Relaxed structures: amorphous SiO2/HfO2 with an oxide layer of 50% Ti and 50% Y

Each slab has the added oxide between SiO2 below and HfO2 above. Learned potentials melted, quenched and relaxed it. DFT then relaxed only its middle, for up to 12 steps.

A slab (Hf24O110Si24Ti4Y4), relaxed in r2SCAN:
166
Lattice="10.5 0 0 0 10.5 0 0 0 29" pbc="T T F"
O 1.002 2.716 5.343
O 2.104 0.169 5.406
O 2.278 7.878 5.365
O 9.487 4.816 5.461
O 1.642 5.239 5.472
O 3.65 2.209 5.609
O 10.461 9.365 5.668
Si 0.465 4.179 5.886
Si 1.547 9.244 5.947
Si 2.14 1.703 5.958
O 7.857 9.764 6.014
O 6.905 5.936 6.109
O 4.192 6.049 6.051
Si 2.596 6.413 6.07
O 9.032 7.354 6.051
O 5.622 3.816 6.207
Si 8.516 5.862 6.322
O 6.033 1.217 6.38
Si 9.152 8.893 6.479
Si 4.952 2.414 6.556
Si 5.515 5.344 6.723
Si 6.982 0.121 7.082
O 0.287 3.91 7.476
O 2.01 1.713 7.594
O 2.138 6.531 7.625
O 1.738 9.137 7.551
O 8.753 5.523 7.886
O 6.092 9.52 7.912
O 8.085 0.843 8.066
O 4.447 2.524 8.107
O 9.304 9.105 8.115
O 5.449 5.414 8.359
Si 2.284 7.912 8.447
O 3.814 0.083 8.474
Si 3.244 1.565 8.636
Si 9.769 4.477 8.576
O 3.886 8.082 8.696
Si 4.805 9.402 8.883
Si 8.837 10.29 9.114
O 8.948 3.378 9.465
O 0.078 5.37 9.636
O 1.629 7.484 9.877
O 10.16 0.1 10.003
O 2.836 2.288 10.038
Si 5.701 5.365 9.951
O 7.717 9.844 10.203
O 4.773 4.135 10.329
O 5.168 9.408 10.437
O 7.193 5.009 10.505
Si 1.122 6.087 10.633
Si 3.316 3.677 10.782
O 2.338 4.949 10.788
O 5.194 6.694 10.756
Si 8.197 3.745 10.876
O 7.311 2.504 11.459
Si 5.182 8.151 11.462
Si 10.4 10.194 11.582
Si 7.701 9.492 11.791
O 1.384 9.588 11.794
O 0.452 6.452 12.033
O 9.21 4.104 12.076
O 9.26 9.082 12.086
O 6.666 8.275 12.159
O 3.835 3.141 12.263
O 10.027 1.017 12.399
O 3.847 8.396 12.362
O 1.485 2.555 12.61
O 7.207 0.218 12.703
O 3.317 0.488 12.729
Si 2.681 9.482 12.772
Si 7.251 1.816 12.938
Si 2.929 2.021 13.036
Y 9.372 5.861 13.346
Ti 10.357 2.487 13.475
O 6.03 2.27 13.883
O 8.473 2.227 13.975
Y 4.877 4.188 14.117
O 7.052 4.967 14.3
O 2.174 9.102 14.253
O 0.157 4.484 14.396
O 2.996 5.217 14.525
O 3.304 2.372 14.573
O 0.494 1.612 14.941
Ti 1.548 5.183 15.439
O 8.663 6.779 15.495
Y 7.302 2.633 15.843
Ti 7.171 5.797 15.898
O 1.241 7.055 15.857
O 5.691 6.853 16.032
Hf 2.131 1.774 16.059
O 5.405 3.728 16.122
Ti 2.131 8.742 16.057
O 3.128 10.483 16.338
O 1.545 3.674 16.564
O 8.411 4.362 16.812
Y 9.903 7.293 17.279
O 3.258 8.262 17.408
O 0.835 9.194 17.411
O 8.779 1.754 17.548
O 6.11 1.637 17.596
O 8.665 9.141 17.626
O 3.544 2.05 17.702
O 3.521 5.394 17.693
O 0.835 1.641 17.781
O 5.799 8.958 17.802
Hf 4.657 0.157 17.873
Hf 10.104 3.533 17.854
O 6.173 5.341 17.9
O 0.394 5.399 17.911
Hf 4.862 7.028 17.911
Hf 4.705 3.752 18.024
Hf 9.883 0.123 18.187
O 8.42 6.974 18.945
Hf 7.346 1.814 19.249
Hf 2.054 5.434 19.222
Hf 7.31 8.851 19.178
O 3.23 0.02 19.271
Hf 2.183 1.912 19.336
Hf 2.089 8.719 19.27
O 8.59 3.596 19.361
Hf 7.492 5.29 19.351
O 3.21 3.686 19.547
O 8.48 0.141 19.633
O 0.713 3.491 19.644
O 3.283 7.093 19.559
O 0.735 7.241 19.645
O 0.707 0.011 19.748
O 5.933 0.175 19.683
O 5.983 3.496 19.666
O 6.005 7.158 19.7
O 1.86 1.855 21.363
O 7.107 1.851 21.351
O 1.863 5.353 21.369
O 7.11 5.358 21.353
O 1.86 8.848 21.362
O 7.108 8.85 21.357
O 4.58 1.844 21.551
O 9.835 1.854 21.552
O 4.585 5.347 21.56
O 9.836 5.351 21.557
O 4.583 8.845 21.557
O 9.835 8.852 21.551
Hf 0.451 0.101 21.842
Hf 5.697 0.097 21.84
Hf 5.696 3.596 21.834
Hf 0.454 7.101 21.848
Hf 5.702 7.097 21.845
Hf 0.453 3.602 21.851
Hf 3.116 1.843 22.947
Hf 8.363 1.851 22.936
Hf 8.363 5.351 22.939
Hf 3.115 8.843 22.948
Hf 8.366 8.851 22.939
Hf 3.119 5.344 22.953
O 1.824 0.1 23.314
O 7.072 0.107 23.309
O 1.824 3.596 23.326
O 7.071 3.603 23.302
O 1.823 7.103 23.325
O 7.073 7.102 23.318
O 4.267 0.093 23.373
O 9.513 0.101 23.365
O 4.267 3.591 23.37
O 9.511 3.6 23.372
O 4.267 7.093 23.375
O 9.513 7.103 23.366

A slab (Hf24O110Si24Ti4Y4), relaxed in r2SCAN:
166
Lattice="10.5 0 0 0 10.5 0 0 0 29" pbc="T T F"
O 3.56 4.599 5.185
O 1.228 3.155 5.387
O 6.222 5.467 5.439
O 5.62 2.829 5.511
O 1.014 5.761 5.537
O 0.452 0.403 5.782
Si 5.069 4.354 5.831
Si 2.032 4.522 5.836
O 6.392 0.08 5.896
O 8.871 6.285 5.852
O 6.923 8.059 5.96
O 0.21 8.219 6.042
Si 7.275 6.494 6.194
Si 0.953 1.858 6.348
Si 10.4 6.647 6.339
Si 6.131 1.59 6.463
Si 10.399 9.663 6.715
Si 7.186 9.444 6.775
O 8.786 9.761 6.885
O 2.431 1.623 6.958
O 7.603 1.926 7.022
O 10.278 2.245 7.403
O 4.848 4.446 7.438
O 2.263 4.556 7.448
O 5.017 1.381 7.616
O 8.531 4.134 7.778
O 7.056 6.276 7.785
Si 8.781 2.547 7.91
O 0.083 6.417 7.949
Si 3.51 1.493 8.15
O 0.661 9.747 8.16
O 6.623 9.384 8.31
Si 3.548 4.322 8.407
Si 7.683 5.137 8.716
O 3.064 0.186 8.959
O 3.448 2.837 9.055
Si 1.566 10.312 9.354
O 8.564 2.146 9.466
Si 10.268 6.205 9.507
O 3.656 5.407 9.576
O 6.573 4.547 9.707
O 8.758 5.733 9.744
Si 6.622 9.348 9.942
O 0.658 1.025 10.025
O 0.728 5.112 10.185
O 10.329 7.571 10.353
O 7.747 8.26 10.394
O 7.071 0.286 10.523
O 5.235 8.925 10.651
Si 7.836 1.657 10.837
O 1.615 9.491 10.778
Si 3.763 5.454 11.199
Si 9.143 8.254 11.206
Si 0.486 0.055 11.337
Si 6.514 4.273 11.316
O 6.745 2.689 11.416
O 9.613 9.761 11.465
O 3.744 6.995 11.622
Si 1.011 4.633 11.7
O 2.599 4.542 11.838
O 5.046 4.691 11.776
O 8.916 1.561 12.043
O 0.313 3.237 12.006
Si 4.562 8.345 12.054
O 7.475 5.124 12.305
O 0.813 0.843 12.72
O 8.891 7.626 12.675
Si 10.178 2.088 12.906
O 0.507 5.61 12.873
O 3.642 9.343 12.87
O 5.847 7.813 13.001
Ti 7.356 6.76 13.175
Y 2.088 9.945 14.298
O 9.759 2.358 14.424
Si 1.121 5.519 14.388
O 2.309 6.567 14.467
O 7.075 1.489 14.742
O 10.021 10.069 14.664
O 1.469 4 14.949
O 7.572 6.878 14.91
Ti 8.631 0.597 15.229
O 10.328 5.8 15.349
O 4.384 2.942 15.427
O 2.006 1.198 15.467
Y 9.603 8.039 15.672
O 3.903 9.019 15.781
Y 5.946 8.1 15.89
O 1.283 8.572 15.854
Hf 6.301 2.783 15.981
Hf 9.997 3.813 16.044
O 4.468 6.387 16.013
Ti 2.904 7.478 15.991
O 7.817 9.572 16.006
Ti 2.71 2.824 16.071
O 7.945 4.049 16.064
O 8.969 1.31 16.898
O 0.612 2.701 17.319
Y 0.869 0.484 17.441
O 2.889 4.136 17.473
O 8.91 7.068 17.506
O 6.095 1.531 17.585
O 5.98 4.174 17.634
O 3.022 1.643 17.687
O 2.709 6.853 17.732
O 6.178 6.766 17.782
O 5.968 9.454 17.791
O 9.697 4.621 17.871
Hf 7.799 5.32 17.947
Hf 4.347 5.473 17.937
Hf 7.813 0.007 18.108
O 9.76 9.559 18.094
Hf 4.258 0.071 18.267
O 2.41 9.663 18.322
Hf 6.135 2.799 19.331
Hf 2.631 2.955 19.288
Hf 10.02 3.148 19.312
Hf 9.448 7.897 19.25
O 7.878 3.855 19.39
Hf 2.651 7.984 19.375
Hf 6.092 8.014 19.383
O 0.831 1.494 19.627
O 4.387 3.956 19.552
O 7.781 9.107 19.587
O 7.71 1.291 19.675
O 4.345 6.628 19.71
O 0.809 7.232 19.729
O 4.405 9.153 19.71
O 4.446 1.368 19.78
O 1.071 4.13 19.79
O 7.849 6.546 19.778
O 2.606 2.549 21.431
O 6.109 2.553 21.428
O 9.6 2.555 21.432
O 2.622 7.798 21.424
O 6.116 7.802 21.424
O 9.608 7.803 21.43
O 2.611 0.023 21.62
O 6.115 0.026 21.619
O 9.613 0.025 21.622
O 2.615 5.271 21.623
O 6.115 5.273 21.626
O 9.614 5.277 21.634
Hf 0.862 1.139 21.913
Hf 4.363 1.14 21.908
Hf 7.863 1.145 21.911
Hf 0.867 6.386 21.913
Hf 4.366 6.389 21.91
Hf 7.863 6.392 21.916
Hf 2.612 3.803 23.016
Hf 6.111 3.803 23.016
Hf 9.61 3.804 23.02
Hf 2.617 9.051 23.009
Hf 6.116 9.054 23.008
Hf 9.614 9.056 23.014
O 0.856 2.507 23.386
O 4.362 2.509 23.383
O 7.856 2.511 23.389
O 0.866 4.949 23.446
O 4.361 4.952 23.441
O 7.861 4.954 23.445
O 0.872 7.757 23.38
O 4.37 7.76 23.381
O 7.86 7.762 23.388
O 0.864 10.198 23.439
O 4.364 10.202 23.433
O 7.866 10.205 23.436

A slab (Hf24O110Si24Ti4Y4), relaxed in r2SCAN:
166
Lattice="10.5 0 0 0 10.5 0 0 0 29" pbc="T T F"
O 8.038 7.598 5.232
O 1.297 8.131 5.318
O 9.515 9.741 5.255
O 1.614 5.299 5.435
O 1.598 0.231 5.482
O 8.597 4.931 5.618
O 2.584 2.646 5.732
O 6.602 9.758 5.711
Si 0.568 9.525 5.815
Si 8.099 9.102 5.862
O 4.185 0.449 6.193
O 0.085 3.268 6.23
Si 1.607 3.85 6.24
Si 8.619 6.443 6.196
Si 1.216 6.733 6.158
Si 2.69 1.112 6.315
O 10.165 6.702 6.598
Si 9.147 3.828 6.693
O 7.977 2.748 6.859
Si 5.559 10.349 6.851
O 0.426 9.484 7.442
O 2.138 6.81 7.493
O 8.351 9.051 7.474
O 6.371 1.012 7.598
O 7.773 6.522 7.569
O 2.039 4.202 7.758
O 2.243 1.185 7.884
O 9.152 0.88 8.059
Si 7.746 1.691 8.055
O 5.19 9.317 8.083
O 9.245 4.48 8.202
Si 9.56 9.828 8.229
Si 2.451 5.575 8.506
Si 8.066 5.465 8.749
O 6.657 4.666 8.829
O 4.051 5.562 8.752
O 4.353 2.946 8.921
Si 3.197 1.756 9.134
Si 5.066 4.403 9.296
O 7.466 2.182 9.552
Si 4.626 9.459 9.594
O 3.933 0.439 9.7
O 3.514 8.285 9.823
O 9.676 9.452 9.811
O 1.858 6.079 9.931
O 2.049 2.309 10.145
O 8.551 6.044 10.189
O 5.819 9.315 10.631
Si 2.475 7.418 10.683
O 5.023 4.599 10.925
Si 7.749 2.172 11.137
O 1.236 8.352 11.059
Si 0.046 9.416 11.226
O 8.849 3.401 11.315
O 0.7 0.394 11.502
Si 1.628 1.724 11.59
O 8.222 0.806 11.737
Ti 8.812 5.088 11.737
O 6.417 2.677 11.923
O 3.199 6.864 12.034
Y 7.399 9.403 11.969
O 3.104 1.387 12.223
Si 5.837 4.143 12.23
O 9.56 8.801 12.371
O 0.906 2.891 12.452
O 7.133 5.176 12.524
O 10.225 5.299 12.915
Si 0.764 4.117 13.514
Si 2.695 6.478 13.508
O 2.232 4.897 13.563
Si 3.504 0.955 13.702
O 5.16 4.28 13.686
O 6.466 8.799 13.789
O 5.06 0.771 14.11
O 1.673 7.583 14.074
O 2.665 10.14 14.164
Y 10.004 7.637 14.547
O 2.918 2.13 14.739
Ti 6.764 5.109 14.728
O 3.745 6.53 14.745
O 7.89 3.848 14.947
O 7.67 6.696 14.896
O 0.436 3.688 14.987
Ti 6.829 8.396 15.417
Y 3.681 4.205 15.484
O 10.359 1.162 15.555
Hf 3.028 8.326 15.705
O 8.703 9.021 15.682
Hf 1.751 0.734 15.785
Si 5.184 0.676 15.76
O 0.03 6.296 16.045
O 1.024 9.292 15.975
O 5.635 5.131 16.237
O 6.404 10.207 16.212
O 5.295 2.217 16.292
O 5.074 8.13 16.287
Y 9.351 3.1 16.366
O 3.817 10.447 16.383
Hf 9.782 10.18 16.877
O 2.416 4.426 17.389
O 2.411 7.453 17.405
O 8.639 1.254 17.456
O 1.347 0.727 17.739
Hf 0.765 5.848 17.733
O 7.241 7.669 17.733
O 7.416 3.992 17.913
Hf 6.161 5.861 18.127
Hf 5.703 9.211 18.13
Hf 5.796 2.622 18.24
O 9.984 4.341 18.204
O 6.24 0.669 18.505
O 3.918 2.122 18.78
O 9.307 9.614 18.779
O 4.91 4.449 18.899
O 10.187 7.026 18.896
O 4.888 7.264 18.9
O 3.974 9.635 18.99
Hf 2.549 0.655 19.319
Hf 2.969 3.966 19.298
Hf 8.122 0.718 19.368
Hf 2.977 7.802 19.358
Hf 8.489 7.758 19.399
Ti 8.61 3.841 19.502
O 9.416 2.325 19.743
O 2.09 5.875 19.715
O 7.422 5.919 19.77
O 1.752 2.466 19.932
O 6.997 2.546 19.924
O 1.711 9.341 19.914
O 7.024 9.294 19.871
O 3.029 0.657 21.513
O 8.28 0.657 21.517
O 3.027 4.157 21.515
O 8.279 4.156 21.519
O 3.03 7.657 21.512
O 8.281 7.655 21.518
O 0.501 0.657 21.706
O 5.752 0.657 21.71
O 0.499 4.157 21.71
O 5.749 4.155 21.709
O 0.5 7.657 21.709
O 5.753 7.656 21.709
Hf 1.615 2.408 21.997
Hf 6.867 2.407 22.002
Hf 1.615 5.908 21.996
Hf 6.866 5.905 22
Hf 1.617 9.407 21.994
Hf 6.867 9.406 21.999
Hf 4.279 0.655 23.099
Hf 9.532 0.655 23.1
Hf 4.278 4.154 23.1
Hf 9.53 4.156 23.103
Hf 4.28 7.655 23.096
Hf 9.53 7.656 23.102
O 0.178 2.405 23.523
O 2.984 2.408 23.471
O 5.426 2.406 23.526
O 8.236 2.409 23.477
O 0.177 5.907 23.524
O 2.983 5.911 23.47
O 5.424 5.904 23.522
O 8.234 5.908 23.476
O 0.178 9.407 23.522
O 2.985 9.41 23.469
O 5.426 9.405 23.522
O 8.235 9.409 23.475

A slab (Hf24O110Si24Ti4Y4), relaxed in r2SCAN:
166
Lattice="10.5 0 0 0 10.5 0 0 0 29" pbc="T T F"
O 3.55 8.438 5.096
O 6.117 7.909 5.157
O 8.722 7.001 5.328
O 0.806 8.001 5.29
O 2.307 5.9 5.537
Si 2.321 7.546 5.718
O 5.354 0.035 5.755
O 6.654 5.325 5.798
Si 4.986 8.916 5.782
Si 7.18 6.887 5.888
O 6.625 2.439 6.16
Si 10.06 7.42 6.194
O 7.717 10.283 6.624
Si 6.469 0.862 6.68
O 0.992 3.598 6.731
Si 6.401 3.985 6.741
Si 1.484 5.181 6.785
O 0.138 6.085 6.955
O 9.618 8.591 7.246
O 4.889 4.062 7.31
O 2.421 7.739 7.333
O 7.299 7.582 7.374
O 4.834 8.659 7.389
Si 8.091 9.01 7.611
O 7.447 4.266 7.94
O 2.571 5.163 8.011
Si 1.266 2.675 8.066
O 0.709 1.144 8.178
Si 3.432 8.661 8.183
O 2.777 10.134 8.175
O 6.251 1.048 8.305
O 2.889 2.609 8.257
Si 3.678 4.028 8.377
O 7.692 9.454 9.114
Si 1.625 0.199 9.164
O 0.563 3.413 9.323
Si 7.462 4.887 9.418
Si 7.052 0.371 9.586
O 8.823 5.684 9.71
O 3.666 8.179 9.672
O 6.17 5.804 9.794
O 0.645 9.579 9.773
O 4.151 4.221 9.888
O 8.354 1.255 10.017
O 7.506 3.642 10.412
O 2.31 0.873 10.471
Si 4.973 5.273 10.78
O 9.763 7.696 10.828
O 6.153 0.206 10.941
Si 0.627 3.625 10.916
Si 9.705 6.111 10.974
Si 8.3 2.449 11.106
O 0.541 5.238 11.102
Si 3.342 7.88 11.222
Si 0.421 8.813 11.179
O 3.978 6.375 11.414
O 1.738 7.906 11.48
O 4.457 1.992 11.624
O 9.784 2.923 11.571
O 1.988 3.144 11.602
Si 2.833 1.741 11.749
O 5.707 4.529 12.017
Si 5.813 1.28 12.176
O 7.303 2.009 12.32
O 4.012 8.835 12.285
O 10.233 9.554 12.407
O 9.051 5.982 12.482
O 6.649 6.843 13.051
Y 8.484 8.479 13.144
O 2.552 1.157 13.204
Si 6.164 5.332 13.334
O 5.525 1.015 13.772
O 6.653 9.31 13.79
Si 8.829 5.515 14.012
Y 4.909 7.973 13.985
O 7.461 4.656 14.126
O 4.832 5.414 14.217
O 10.027 4.651 14.673
O 8.991 6.914 14.885
Y 3.67 1.041 14.969
O 8.806 9.704 15.147
Hf 6.92 0.117 15.278
O 2.285 5.853 15.31
O 4.035 9.426 15.505
Ti 0.623 5.992 15.736
O 7.486 2.024 15.916
O 4.302 3.063 15.934
Hf 4.17 5.214 16.1
O 4.943 7.059 16.139
Y 9.343 3.129 16.315
O 5.403 0.759 16.566
Hf 8.796 8.357 16.611
O 0.369 7.641 16.684
O 6.873 9.046 16.726
O 0.348 1.816 16.937
Ti 5.821 2.548 16.92
O 5.988 4.633 17.01
O 0.48 4.799 17.067
Hf 4.853 8.734 17.229
O 3.221 5.481 17.989
O 3.098 7.947 18.048
O 9.553 9.535 18.014
O 8.187 3.585 18.157
O 8.364 6.746 18.152
O 2.62 3.114 18.401
Hf 1.181 8.412 18.442
Hf 1.232 1.679 18.633
Hf 6.782 5.421 18.635
O 2.003 10.297 18.599
O 5.405 2.504 18.695
Ti 1.538 4.798 18.67
O 5.585 7.136 18.742
O 4.819 9.912 19.048
O 0.717 6.452 19.177
O 0.323 3.592 19.416
Hf 3.882 6.624 19.635
O 10.233 1.233 19.859
Hf 8.954 2.996 19.898
Hf 4.022 3.27 19.868
O 5.238 4.941 19.924
Hf 8.994 10.111 19.908
Hf 9.322 6.907 19.968
Ti 3.422 10.119 19.989
O 10.489 8.629 20.134
O 8.139 5.02 20.319
O 7.821 1.338 20.357
O 2.889 1.455 20.373
O 2.659 4.92 20.363
O 2.766 8.368 20.406
O 7.95 8.391 20.386
O 3.871 3.17 22.025
O 9.12 3.167 22.023
O 3.872 6.659 22.023
O 9.12 6.664 22.023
O 3.874 10.16 22.019
O 9.126 10.162 22.022
O 1.341 3.163 22.214
O 6.591 3.164 22.217
O 1.342 6.662 22.214
O 6.592 6.662 22.219
O 1.346 10.163 22.221
O 6.597 10.161 22.211
Hf 2.458 1.414 22.504
Hf 7.709 1.414 22.499
Hf 2.461 4.913 22.505
Hf 7.71 4.913 22.505
Hf 2.461 8.411 22.501
Hf 7.712 8.412 22.505
Hf 5.123 3.163 23.61
Hf 10.372 3.163 23.608
Hf 5.123 6.661 23.611
Hf 10.374 6.662 23.608
Hf 5.126 10.16 23.603
Hf 10.373 10.162 23.61
O 1.017 1.414 24.032
O 3.826 1.415 23.974
O 6.268 1.41 24.024
O 9.074 1.416 23.976
O 1.021 4.91 24.031
O 3.827 4.92 23.984
O 6.271 4.909 24.035
O 9.078 4.92 23.981
O 1.023 8.41 24.031
O 3.83 8.413 23.973
O 6.273 8.414 24.031
O 9.08 8.415 23.98

A slab (Hf24O110Si24Ti4Y4), relaxed in r2SCAN:
166
Lattice="10.5 0 0 0 10.5 0 0 0 29" pbc="T T F"
O 10.174 3.996 5.251
O 0.719 6.55 5.319
O 10.313 9.225 5.412
O 9.475 1.37 5.642
O 7.575 3.194 5.553
O 2.319 4.42 5.63
O 6.128 1.006 5.729
O 4.923 3.544 5.904
Si 0.816 5 5.883
Si 9.132 2.937 5.96
Si 0.765 8.012 6.022
O 2.261 8.677 6.083
Si 6.217 2.586 6.23
O 4.152 6.164 6.172
Si 10.264 0.127 6.296
O 5.412 8.695 6.306
Si 3.755 4.588 6.402
O 3.888 0.28 6.482
O 1.303 0.606 6.512
Si 5.433 10.312 6.623
Si 2.505 10.096 6.885
Si 4.936 7.294 7.048
O 0.504 5.069 7.481
O 6.242 6.45 7.495
O 9.269 3.171 7.564
O 0.287 7.834 7.567
O 9.679 10.195 7.759
O 6.409 2.52 7.855
O 8.171 8.088 7.917
O 3.454 4.271 7.966
O 6.099 10.469 8.106
Si 9.75 4.507 8.349
Si 9.619 8.668 8.317
O 4.032 7.667 8.352
O 8.523 5.543 8.475
Si 7.463 6.754 8.488
O 2.544 9.824 8.477
Si 6.594 1.3 8.916
O 3.84 1.957 9.254
Si 3.913 3.647 9.428
Si 3.338 8.721 9.415
O 10.276 4.172 9.82
O 5.427 4.16 9.938
O 6.947 7.143 9.927
O 9.855 8.539 9.895
O 4.031 9.93 10.304
Si 3.269 0.891 10.393
O 6.851 1.324 10.411
O 2.511 7.784 10.441
O 2.824 4.019 10.526
O 1.619 0.759 10.632
O 7.995 3.866 10.986
O 9.811 1.963 11.111
Si 9.575 3.585 11.165
Si 6.43 4.244 11.272
Si 6.92 7.238 11.53
Si 9.824 8.455 11.502
Si 0.362 0.882 11.676
O 3.684 1.603 11.771
O 6.592 5.713 11.982
Si 2.173 7.559 12.032
O 8.437 7.776 12.025
O 5.752 8.145 12.032
O 10.116 9.979 12.017
O 0.509 7.509 12.105
O 5.774 3.341 12.399
Y 2.303 3.408 12.427
O 10.396 4.199 12.443
O 2.592 6.033 12.598
O 2.865 8.607 12.992
O 0.903 1.58 13.087
Hf 5.261 1.554 13.068
O 6.155 10.454 13.594
Y 4.908 8.706 13.831
Si 3.007 5.936 14.218
O 3.609 1.682 14.257
Y 10.052 5.597 14.287
O 3.035 4.301 14.373
O 8.026 5.142 14.533
O 4.464 6.534 14.538
Ti 0.167 1.863 14.825
O 5.967 2.417 14.821
O 8.962 1.181 14.878
O 1.692 6.51 14.973
O 6.697 7.863 15.033
Hf 6.463 5.914 15.292
O 0.235 3.601 15.386
O 9.923 7.628 15.493
Y 8.348 9.136 15.603
Ti 7.394 1.852 15.685
Hf 3.947 2.949 15.674
O 1.002 0.751 15.945
O 5.297 4.407 16.037
O 6.771 0.339 16.382
Hf 1.024 7.315 16.803
O 2.331 8.796 16.93
O 2.473 2.852 17.071
O 7.58 2.819 17.23
O 2.08 5.563 17.276
O 7.135 5.92 17.313
O 10.032 5.715 17.431
Si 0.522 0.582 17.525
O 4.892 2.157 17.542
O 10.004 9.778 17.457
Hf 0.714 4.046 17.646
O 7.533 8.638 17.559
O 10.249 2.061 17.703
O 4.955 9.237 17.73
O 4.798 5.971 17.944
Ti 5.72 0.409 18.014
Hf 5.896 4.177 17.989
Ti 5.954 7.518 18.25
O 1.828 0.513 18.54
Hf 3.063 9.146 18.769
Hf 8.579 5.819 18.942
O 7.171 0.584 19.046
Hf 3.178 2.31 18.95
Hf 8.588 2.324 19.04
Hf 3.076 5.835 19.042
O 1.873 7.474 18.997
Hf 8.667 9.293 19.061
O 1.931 3.963 19.286
O 4.314 0.543 19.427
O 4.464 3.925 19.438
O 9.789 4.029 19.361
O 7.323 4.12 19.35
O 9.624 7.557 19.463
O 4.382 7.65 19.533
O 9.633 0.57 19.587
O 7.043 7.292 19.576
O 3.266 2.292 21.145
O 3.257 5.778 21.148
O 3.264 9.282 21.147
O 8.516 9.282 21.148
O 8.517 2.295 21.15
O 8.507 5.779 21.15
O 0.54 2.284 21.34
O 5.791 2.288 21.343
O 0.534 5.781 21.345
O 5.783 5.787 21.349
O 0.54 9.279 21.337
O 5.786 9.283 21.344
Hf 4.676 0.537 21.632
Hf 9.927 0.531 21.63
Hf 4.67 4.035 21.635
Hf 9.917 4.031 21.636
Hf 4.67 7.534 21.636
Hf 9.922 7.53 21.633
Hf 2.008 2.283 22.728
Hf 7.259 2.287 22.733
Hf 2.003 5.779 22.732
Hf 7.254 5.784 22.736
Hf 2.006 9.279 22.728
Hf 7.257 9.284 22.73
O 3.298 0.535 23.096
O 8.55 0.536 23.097
O 3.294 4.033 23.106
O 8.544 4.035 23.111
O 3.295 7.532 23.103
O 8.547 7.532 23.101
O 0.859 0.529 23.155
O 6.11 0.535 23.158
O 0.852 4.03 23.162
O 6.103 4.035 23.164
O 0.855 7.532 23.16
O 6.105 7.538 23.166
